Relaxed crystal structures

ScPd3H (Pm-3m), relaxed in r2SCAN:
{"group": "Pm-3m", "cell": {"a": 4.022}, "sites": [["Sc", "1a", 0, 0, 0], ["Pd", "3c", 0, 0.5, 0.5], ["H", "1b", 0.5, 0.5, 0.5]]}

ScPd3B (Pm-3m), relaxed in r2SCAN:
{"group": "Pm-3m", "cell": {"a": 4.2}, "sites": [["Sc", "1a", 0, 0, 0], ["Pd", "3c", 0, 0.5, 0.5], ["B", "1b", 0.5, 0.5, 0.5]]}

ScPd5H2 (Cmmm), relaxed in r2SCAN:
{"group": "Cmmm", "cell": {"a": 3.968, "b": 12.202, "c": 4.046}, "sites": [["Sc", "2a", 0, 0, 0], ["Pd", "2c", 0.5, 0, 0.5], ["Pd", "4i", 0, 0.3399, 0], ["Pd", "4j", 0, 0.1658, 0.5], ["H", "4j", 0, 0.3437, 0.5]]}

ScPd5H4 (Cmmm), relaxed in r2SCAN:
{"group": "Cmmm", "cell": {"a": 3.992, "b": 13.031, "c": 3.978}, "sites": [["Sc", "2a", 0, 0, 0], ["Pd", "2c", 0.5, 0, 0.5], ["Pd", "4i", 0, 0.3407, 0], ["Pd", "4j", 0, 0.1582, 0.5], ["H", "4j", 0, 0.3555, 0.5], ["H", "4i", 0, 0.1769, 0]]}

ScRhPd4H4 (Cmmm), relaxed in r2SCAN:
{"group": "Cmmm", "cell": {"a": 3.97, "b": 12.963, "c": 3.962}, "sites": [["Sc", "2a", 0, 0, 0], ["Rh", "2c", 0.5, 0, 0.5], ["Pd", "4i", 0, 0.3395, 0], ["Pd", "4j", 0, 0.1623, 0.5], ["H", "4j", 0, 0.3597, 0.5], ["H", "4i", 0, 0.1787, 0]]}

ScPd5H4 (C2), relaxed in r2SCAN:
{"group": "C2", "cell": {"a": 9.676, "b": 4.055, "c": 5.836, "beta": 109.25}, "sites": [["Sc", "2a", 0, 0, 0], ["Pd", "2b", 0, 0.9996, 0.5], ["Pd", "4c", 0.1536, 0.4755, 0.3273], ["Pd", "4c", 0.1554, 0.4866, 0.8234], ["H", "4c", 0.1651, 0.7758, 0.577], ["H", "4c", 0.1975, 0.6935, 0.1016]]}

ScNiPd4H4 (Cmmm), relaxed in r2SCAN:
{"group": "Cmmm", "cell": {"a": 3.968, "b": 12.684, "c": 3.954}, "sites": [["Sc", "2a", 0, 0, 0], ["Ni", "2c", 0.5, 0, 0.5], ["Pd", "4i", 0, 0.3439, 0], ["Pd", "4j", 0, 0.154, 0.5], ["H", "4j", 0, 0.3681, 0.5], ["H", "4i", 0, 0.1788, 0]]}

ScPd3H2 (I4/mmm), relaxed in r2SCAN:
{"group": "I4/mmm", "cell": {"a": 3.986, "c": 8.618}, "sites": [["Sc", "2a", 0, 0, 0], ["Pd", "2b", 0, 0, 0.5], ["Pd", "4d", 0, 0.5, 0.25], ["H", "4e", 0, 0, 0.2874]]}

ScRhPd2H2 (I4/mmm), relaxed in r2SCAN:
{"group": "I4/mmm", "cell": {"a": 3.948, "c": 8.62}, "sites": [["Sc", "2a", 0, 0, 0], ["Rh", "2b", 0, 0, 0.5], ["Pd", "4d", 0, 0.5, 0.25], ["H", "4e", 0, 0, 0.2921]]}

ScPd4PtH4 (Cmmm), relaxed in PBEsol:
{"group": "Cmmm", "cell": {"a": 4.006, "b": 12.701, "c": 3.983}, "sites": [["Sc", "2a", 0, 0, 0], ["Pt", "2c", 0.5, 0, 0.5], ["Pd", "4i", 0, 0.3389, 0], ["Pd", "4j", 0, 0.1613, 0.5], ["H", "4j", 0, 0.355, 0.5], ["H", "4i", 0, 0.1842, 0]]}

ScRhPd2H2 (I-4m2), relaxed in r2SCAN:
{"group": "I-4m2", "cell": {"a": 3.991, "c": 8.375}, "sites": [["Sc", "2a", 0, 0, 0], ["Pd", "2b", 0, 0, 0.5], ["Rh", "2c", 0, 0.5, 0.25], ["Pd", "2d", 0, 0.5, 0.75], ["H", "4e", 0, 0, 0.2725]]}

ScRhPd2H2 (I-4m2), relaxed in PBEsol:
{"group": "I-4m2", "cell": {"a": 3.961, "c": 8.339}, "sites": [["Sc", "2a", 0, 0, 0], ["Pd", "2b", 0, 0, 0.5], ["Rh", "2c", 0, 0.5, 0.25], ["Pd", "2d", 0, 0.5, 0.75], ["H", "4e", 0, 0, 0.2727]]}

ScRhPd2H2 (C2), no spin, relaxed in r2SCAN:
{"group": "C2", "cell": {"a": 5.654, "b": 5.653, "c": 5.043, "beta": 124.02}, "sites": [["Sc", "2a", 0, 0, 0], ["Pd", "2a", 0, 0.4989, 0], ["Rh", "2b", 0, 0.249, 0.5], ["Pd", "2b", 0, 0.7484, 0.5], ["H", "4c", 0.2593, 0.0174, 0.5451]]}

ScIrPd2H2 (I4/mmm), relaxed in PBEsol:
{"group": "I4/mmm", "cell": {"a": 3.948, "c": 8.539}, "sites": [["Sc", "2a", 0, 0, 0], ["Ir", "2b", 0, 0, 0.5], ["Pd", "4d", 0, 0.5, 0.25], ["H", "4e", 0, 0, 0.2906]]}

ScPd5H3 (Amm2), relaxed in PBEsol:
{"group": "Amm2", "cell": {"a": 4.006, "b": 3.946, "c": 12.415}, "sites": [["Sc", "2a", 0, 0, 0], ["Pd", "2b", 0.5, 0, 0.5049], ["Pd", "2a", 0, 0, 0.3462], ["Pd", "2a", 0, 0, 0.6652], ["Pd", "2b", 0.5, 0, 0.1721], ["Pd", "2b", 0.5, 0, 0.8432], ["H", "2b", 0.5, 0, 0.3509], ["H", "2b", 0.5, 0, 0.6587], ["H", "2a", 0, 0, 0.1891]]}

ScRhPd2H2 (C2), relaxed in r2SCAN:
{"group": "C2", "cell": {"a": 5.654, "b": 5.653, "c": 5.043, "beta": 124.02}, "sites": [["Sc", "2a", 0, 0, 0], ["Pd", "2a", 0, 0.4989, 0], ["Rh", "2b", 0, 0.249, 0.5], ["Pd", "2b", 0, 0.7484, 0.5], ["H", "4c", 0.2593, 0.0174, 0.5451]]}
